Relaxed surfaces of Pt3Fe26 (I4/mmm)

Miller indices refer to the conventional cell with roughly a = 2.9 Å, c = 86.1 Å. A slab's termination, or an adsorbate's site, needn't be the most stable one. Unless it was free, the lattice is the bulk crystal's, which may come from another functional.

A (001) slab with Fe26Pt2 beyond the crystal's formula (52 Fe and 5 Pt atoms, net moment 141.5 μB), relaxed in r2SCAN:
57
Lattice="2.8588 0 0 0 2.8588 0 0 0 96.5248" pbc="T T F"
Pt 0 0 7.149
Fe 1.429 1.429 8.698
Fe 0 0 10.18
Fe 1.429 1.429 11.603
Fe 0 0 13.045
Fe 1.429 1.429 14.481
Fe 0 0 15.914
Fe 1.429 1.429 17.352
Fe 0 0 18.791
Fe 1.429 1.429 20.228
Fe 0 0 21.666
Fe 1.429 1.429 23.104
Fe 0 0 24.542
Fe 1.429 1.429 25.98
Fe 0 0 27.417
Fe 1.429 1.429 28.855
Fe 0 0 30.293
Fe 1.429 1.429 31.731
Fe 0 0 33.169
Fe 1.429 1.429 34.606
Fe 0 0 36.044
Fe 1.429 1.429 37.483
Fe 0 0 38.915
Fe 1.429 1.429 40.356
Fe 0 0 41.792
Fe 1.429 1.429 43.224
Fe 0 0 44.672
Pt 1.429 1.429 46.262
Pt 0 0 48.262
Pt 1.429 1.429 50.263
Fe 0 0 51.853
Fe 1.429 1.429 53.301
Fe 0 0 54.733
Fe 1.429 1.429 56.169
Fe 0 0 57.609
Fe 1.429 1.429 59.041
Fe 0 0 60.481
Fe 1.429 1.429 61.919
Fe 0 0 63.356
Fe 1.429 1.429 64.794
Fe 0 0 66.232
Fe 1.429 1.429 67.67
Fe 0 0 69.108
Fe 1.429 1.429 70.545
Fe 0 0 71.983
Fe 1.429 1.429 73.421
Fe 0 0 74.859
Fe 1.429 1.429 76.297
Fe 0 0 77.734
Fe 1.429 1.429 79.173
Fe 0 0 80.611
Fe 1.429 1.429 82.043
Fe 0 0 83.48
Fe 1.429 1.429 84.922
Fe 0 0 86.344
Fe 1.429 1.429 87.826
Pt 0 0 89.375

A (001) slab with Fe24Pt2 beyond the crystal's formula (50 Fe and 5 Pt atoms, net moment 136.2 μB), relaxed in r2SCAN:
55
Lattice="2.8588 0 0 0 2.8588 0 0 0 93.3441" pbc="T T F"
Pt 0 0 6.996
Fe 1.429 1.429 8.545
Fe 0 0 10.024
Fe 1.429 1.429 11.446
Fe 0 0 12.887
Fe 1.429 1.429 14.323
Fe 0 0 15.755
Fe 1.429 1.429 17.193
Fe 0 0 18.633
Fe 1.429 1.429 20.071
Fe 0 0 21.511
Fe 1.429 1.429 22.95
Fe 0 0 24.388
Fe 1.429 1.429 25.826
Fe 0 0 27.263
Fe 1.429 1.429 28.7
Fe 0 0 30.138
Fe 1.429 1.429 31.576
Fe 0 0 33.014
Fe 1.429 1.429 34.452
Fe 0 0 35.891
Fe 1.429 1.429 37.323
Fe 0 0 38.765
Fe 1.429 1.429 40.2
Fe 0 0 41.632
Fe 1.429 1.429 43.081
Pt 0 0 44.671
Pt 1.429 1.429 46.672
Pt 0 0 48.673
Fe 1.429 1.429 50.263
Fe 0 0 51.712
Fe 1.429 1.429 53.144
Fe 0 0 54.58
Fe 1.429 1.429 56.021
Fe 0 0 57.453
Fe 1.429 1.429 58.892
Fe 0 0 60.331
Fe 1.429 1.429 61.768
Fe 0 0 63.206
Fe 1.429 1.429 64.644
Fe 0 0 66.081
Fe 1.429 1.429 67.518
Fe 0 0 68.956
Fe 1.429 1.429 70.394
Fe 0 0 71.833
Fe 1.429 1.429 73.273
Fe 0 0 74.711
Fe 1.429 1.429 76.151
Fe 0 0 77.589
Fe 1.429 1.429 79.021
Fe 0 0 80.457
Fe 1.429 1.429 81.898
Fe 0 0 83.32
Fe 1.429 1.429 84.799
Pt 0 0 86.348

A (001) slab with Fe54Pt2 beyond the crystal's formula (106 Fe and 8 Pt atoms, net moment 287.5 μB), relaxed in r2SCAN:
114
Lattice="4.043 0 0 0 4.043 0 0 0 96.5248" pbc="T T F"
Fe 0 0 7.159
Pt 2.022 2.022 7.197
Fe 2.022 0 8.69
Fe 0 2.022 8.69
Fe 0 0 10.117
Fe 2.022 2.022 10.17
Fe 2.022 0 11.582
Fe 0 2.022 11.582
Fe 0 0 13.011
Fe 2.022 2.022 13.027
Fe 2.022 0 14.452
Fe 0 2.022 14.452
Fe 0 0 15.891
Fe 2.022 2.022 15.889
Fe 2.022 0 17.326
Fe 0 2.022 17.326
Fe 0 0 18.765
Fe 2.022 2.022 18.763
Fe 2.022 0 20.204
Fe 0 2.022 20.204
Fe 0 0 21.644
Fe 2.022 2.022 21.644
Fe 2.022 0 23.083
Fe 0 2.022 23.083
Fe 0 0 24.522
Fe 2.022 2.022 24.522
Fe 2.022 0 25.961
Fe 0 2.022 25.961
Fe 0 0 27.401
Fe 2.022 2.022 27.401
Fe 2.022 0 28.84
Fe 0 2.022 28.84
Fe 0 0 30.279
Fe 2.022 2.022 30.279
Fe 2.022 0 31.718
Fe 0 2.022 31.718
Fe 0 0 33.157
Fe 2.022 2.022 33.157
Fe 2.022 0 34.595
Fe 0 2.022 34.595
Fe 0 0 36.035
Fe 2.022 2.022 36.035
Fe 2.022 0 37.476
Fe 0 2.022 37.476
Fe 0 0 38.908
Fe 2.022 2.022 38.908
Fe 2.022 0 40.35
Fe 0 2.022 40.35
Fe 0 0 41.787
Fe 2.022 2.022 41.787
Fe 2.022 0 43.22
Fe 0 2.022 43.22
Fe 0 0 44.668
Fe 2.022 2.022 44.668
Pt 2.022 0 46.26
Pt 0 2.022 46.26
Pt 0 0 48.262
Pt 2.022 2.022 48.262
Pt 2.022 0 50.265
Pt 0 2.022 50.265
Fe 0 0 51.856
Fe 2.022 2.022 51.856
Fe 2.022 0 53.305
Fe 0 2.022 53.305
Fe 0 0 54.738
Fe 2.022 2.022 54.738
Fe 2.022 0 56.175
Fe 0 2.022 56.175
Fe 0 0 57.616
Fe 2.022 2.022 57.616
Fe 2.022 0 59.049
Fe 0 2.022 59.049
Fe 0 0 60.49
Fe 2.022 2.022 60.49
Fe 2.022 0 61.93
Fe 0 2.022 61.93
Fe 0 0 63.368
Fe 2.022 2.022 63.368
Fe 2.022 0 64.807
Fe 0 2.022 64.807
Fe 0 0 66.246
Fe 2.022 2.022 66.246
Fe 2.022 0 67.685
Fe 0 2.022 67.685
Fe 0 0 69.124
Fe 2.022 2.022 69.124
Fe 2.022 0 70.563
Fe 0 2.022 70.563
Fe 0 0 72.003
Fe 2.022 2.022 72.002
Fe 2.022 0 73.442
Fe 0 2.022 73.442
Fe 0 0 74.881
Fe 2.022 2.022 74.881
Fe 2.022 0 76.321
Fe 0 2.022 76.321
Fe 0 0 77.76
Fe 2.022 2.022 77.761
Fe 2.022 0 79.199
Fe 0 2.022 79.199
Fe 0 0 80.634
Fe 2.022 2.022 80.636
Fe 2.022 0 82.073
Fe 0 2.022 82.073
Fe 0 0 83.513
Fe 2.022 2.022 83.498
Fe 2.022 0 84.942
Fe 0 2.022 84.942
Fe 0 0 86.407
Fe 2.022 2.022 86.355
Fe 2.022 0 87.835
Fe 0 2.022 87.835
Pt 2.022 2.022 89.328
Fe 0 0 89.366

A (001) slab with Fe18Pt2 beyond the crystal's formula (44 Fe and 5 Pt atoms, net moment 120.4 μB), relaxed in r2SCAN:
49
Lattice="2.8588 0 0 0 2.8588 0 0 0 84.7112" pbc="T T F"
Pt 0 0 6.968
Fe 1.429 1.429 8.517
Fe 0 0 10
Fe 1.429 1.429 11.423
Fe 0 0 12.865
Fe 1.429 1.429 14.302
Fe 0 0 15.736
Fe 1.429 1.429 17.175
Fe 0 0 18.615
Fe 1.429 1.429 20.052
Fe 0 0 21.492
Fe 1.429 1.429 22.931
Fe 0 0 24.369
Fe 1.429 1.429 25.809
Fe 0 0 27.248
Fe 1.429 1.429 28.686
Fe 0 0 30.126
Fe 1.429 1.429 31.567
Fe 0 0 33
Fe 1.429 1.429 34.443
Fe 0 0 35.88
Fe 1.429 1.429 37.313
Fe 0 0 38.763
Pt 1.429 1.429 40.354
Pt 0 0 42.356
Pt 1.429 1.429 44.357
Fe 0 0 45.949
Fe 1.429 1.429 47.398
Fe 0 0 48.832
Fe 1.429 1.429 50.269
Fe 0 0 51.711
Fe 1.429 1.429 53.145
Fe 0 0 54.585
Fe 1.429 1.429 56.025
Fe 0 0 57.464
Fe 1.429 1.429 58.903
Fe 0 0 60.342
Fe 1.429 1.429 61.78
Fe 0 0 63.219
Fe 1.429 1.429 64.659
Fe 0 0 66.097
Fe 1.429 1.429 67.537
Fe 0 0 68.975
Fe 1.429 1.429 70.409
Fe 0 0 71.846
Fe 1.429 1.429 73.288
Fe 0 0 74.712
Fe 1.429 1.429 76.194
Pt 0 0 77.743

A (001) slab with Fe20Pt2 beyond the crystal's formula (46 Fe and 5 Pt atoms, net moment 125.7 μB), relaxed in r2SCAN:
51
Lattice="2.8588 0 0 0 2.8588 0 0 0 87.5827" pbc="T T F"
Pt 0 0 6.964
Fe 1.429 1.429 8.514
Fe 0 0 9.995
Fe 1.429 1.429 11.418
Fe 0 0 12.86
Fe 1.429 1.429 14.297
Fe 0 0 15.731
Fe 1.429 1.429 17.169
Fe 0 0 18.609
Fe 1.429 1.429 20.047
Fe 0 0 21.487
Fe 1.429 1.429 22.926
Fe 0 0 24.365
Fe 1.429 1.429 25.804
Fe 0 0 27.243
Fe 1.429 1.429 28.683
Fe 0 0 30.121
Fe 1.429 1.429 31.561
Fe 0 0 33.002
Fe 1.429 1.429 34.435
Fe 0 0 35.878
Fe 1.429 1.429 37.315
Fe 0 0 38.749
Fe 1.429 1.429 40.198
Pt 0 0 41.789
Pt 1.429 1.429 43.791
Pt 0 0 45.793
Fe 1.429 1.429 47.384
Fe 0 0 48.834
Fe 1.429 1.429 50.267
Fe 0 0 51.705
Fe 1.429 1.429 53.147
Fe 0 0 54.581
Fe 1.429 1.429 56.022
Fe 0 0 57.461
Fe 1.429 1.429 58.9
Fe 0 0 60.34
Fe 1.429 1.429 61.779
Fe 0 0 63.217
Fe 1.429 1.429 64.657
Fe 0 0 66.096
Fe 1.429 1.429 67.535
Fe 0 0 68.973
Fe 1.429 1.429 70.413
Fe 0 0 71.852
Fe 1.429 1.429 73.285
Fe 0 0 74.723
Fe 1.429 1.429 76.165
Fe 0 0 77.587
Fe 1.429 1.429 79.069
Pt 0 0 80.618

A (001) slab with Fe22Pt2 beyond the crystal's formula (48 Fe and 5 Pt atoms, net moment 131 μB), relaxed in r2SCAN:
53
Lattice="2.8588 0 0 0 2.8588 0 0 0 90.4466" pbc="T T F"
Pt 0 0 6.943
Fe 1.429 1.429 8.494
Fe 0 0 9.975
Fe 1.429 1.429 11.399
Fe 0 0 12.841
Fe 1.429 1.429 14.278
Fe 0 0 15.712
Fe 1.429 1.429 17.151
Fe 0 0 18.591
Fe 1.429 1.429 20.03
Fe 0 0 21.47
Fe 1.429 1.429 22.909
Fe 0 0 24.348
Fe 1.429 1.429 25.787
Fe 0 0 27.226
Fe 1.429 1.429 28.666
Fe 0 0 30.106
Fe 1.429 1.429 31.545
Fe 0 0 32.986
Fe 1.429 1.429 34.427
Fe 0 0 35.861
Fe 1.429 1.429 37.304
Fe 0 0 38.742
Fe 1.429 1.429 40.176
Fe 0 0 41.628
Pt 1.429 1.429 43.221
Pt 0 0 45.223
Pt 1.429 1.429 47.226
Fe 0 0 48.819
Fe 1.429 1.429 50.27
Fe 0 0 51.705
Fe 1.429 1.429 53.142
Fe 0 0 54.586
Fe 1.429 1.429 56.02
Fe 0 0 57.461
Fe 1.429 1.429 58.901
Fe 0 0 60.341
Fe 1.429 1.429 61.781
Fe 0 0 63.221
Fe 1.429 1.429 64.659
Fe 0 0 66.098
Fe 1.429 1.429 67.538
Fe 0 0 68.977
Fe 1.429 1.429 70.417
Fe 0 0 71.855
Fe 1.429 1.429 73.295
Fe 0 0 74.734
Fe 1.429 1.429 76.168
Fe 0 0 77.606
Fe 1.429 1.429 79.048
Fe 0 0 80.472
Fe 1.429 1.429 81.953
Pt 0 0 83.504

A (001) slab with Fe16Pt2 beyond the crystal's formula (42 Fe and 5 Pt atoms, net moment 115.1 μB), relaxed in r2SCAN:
47
Lattice="2.8588 0 0 0 2.8588 0 0 0 81.8274" pbc="T T F"
Pt 0 0 6.937
Fe 1.429 1.429 8.488
Fe 0 0 9.97
Fe 1.429 1.429 11.394
Fe 0 0 12.837
Fe 1.429 1.429 14.275
Fe 0 0 15.71
Fe 1.429 1.429 17.15
Fe 0 0 18.591
Fe 1.429 1.429 20.03
Fe 0 0 21.471
Fe 1.429 1.429 22.911
Fe 0 0 24.352
Fe 1.429 1.429 25.792
Fe 0 0 27.231
Fe 1.429 1.429 28.672
Fe 0 0 30.113
Fe 1.429 1.429 31.548
Fe 0 0 32.992
Fe 1.429 1.429 34.43
Fe 0 0 35.865
Fe 1.429 1.429 37.317
Pt 0 0 38.91
Pt 1.429 1.429 40.914
Pt 0 0 42.918
Fe 1.429 1.429 44.511
Fe 0 0 45.963
Fe 1.429 1.429 47.397
Fe 0 0 48.835
Fe 1.429 1.429 50.279
Fe 0 0 51.714
Fe 1.429 1.429 53.156
Fe 0 0 54.596
Fe 1.429 1.429 56.035
Fe 0 0 57.476
Fe 1.429 1.429 58.916
Fe 0 0 60.356
Fe 1.429 1.429 61.797
Fe 0 0 63.236
Fe 1.429 1.429 64.677
Fe 0 0 66.117
Fe 1.429 1.429 67.552
Fe 0 0 68.99
Fe 1.429 1.429 70.434
Fe 0 0 71.857
Fe 1.429 1.429 73.34
Pt 0 0 74.89

A (001) slab with Fe14Pt2 beyond the crystal's formula (40 Fe and 5 Pt atoms, net moment 109.8 μB), relaxed in r2SCAN:
45
Lattice="2.8588 0 0 0 2.8588 0 0 0 78.9628" pbc="T T F"
Pt 0 0 6.973
Fe 1.429 1.429 8.521
Fe 0 0 10.004
Fe 1.429 1.429 11.427
Fe 0 0 12.869
Fe 1.429 1.429 14.307
Fe 0 0 15.741
Fe 1.429 1.429 17.18
Fe 0 0 18.619
Fe 1.429 1.429 20.057
Fe 0 0 21.496
Fe 1.429 1.429 22.936
Fe 0 0 24.375
Fe 1.429 1.429 25.813
Fe 0 0 27.253
Fe 1.429 1.429 28.693
Fe 0 0 30.127
Fe 1.429 1.429 31.569
Fe 0 0 33.006
Fe 1.429 1.429 34.439
Fe 0 0 35.888
Pt 1.429 1.429 37.479
Pt 0 0 39.481
Pt 1.429 1.429 41.484
Fe 0 0 43.074
Fe 1.429 1.429 44.524
Fe 0 0 45.957
Fe 1.429 1.429 47.393
Fe 0 0 48.836
Fe 1.429 1.429 50.27
Fe 0 0 51.71
Fe 1.429 1.429 53.149
Fe 0 0 54.587
Fe 1.429 1.429 56.027
Fe 0 0 57.466
Fe 1.429 1.429 58.905
Fe 0 0 60.343
Fe 1.429 1.429 61.783
Fe 0 0 63.222
Fe 1.429 1.429 64.656
Fe 0 0 66.094
Fe 1.429 1.429 67.536
Fe 0 0 68.959
Fe 1.429 1.429 70.441
Pt 0 0 71.99
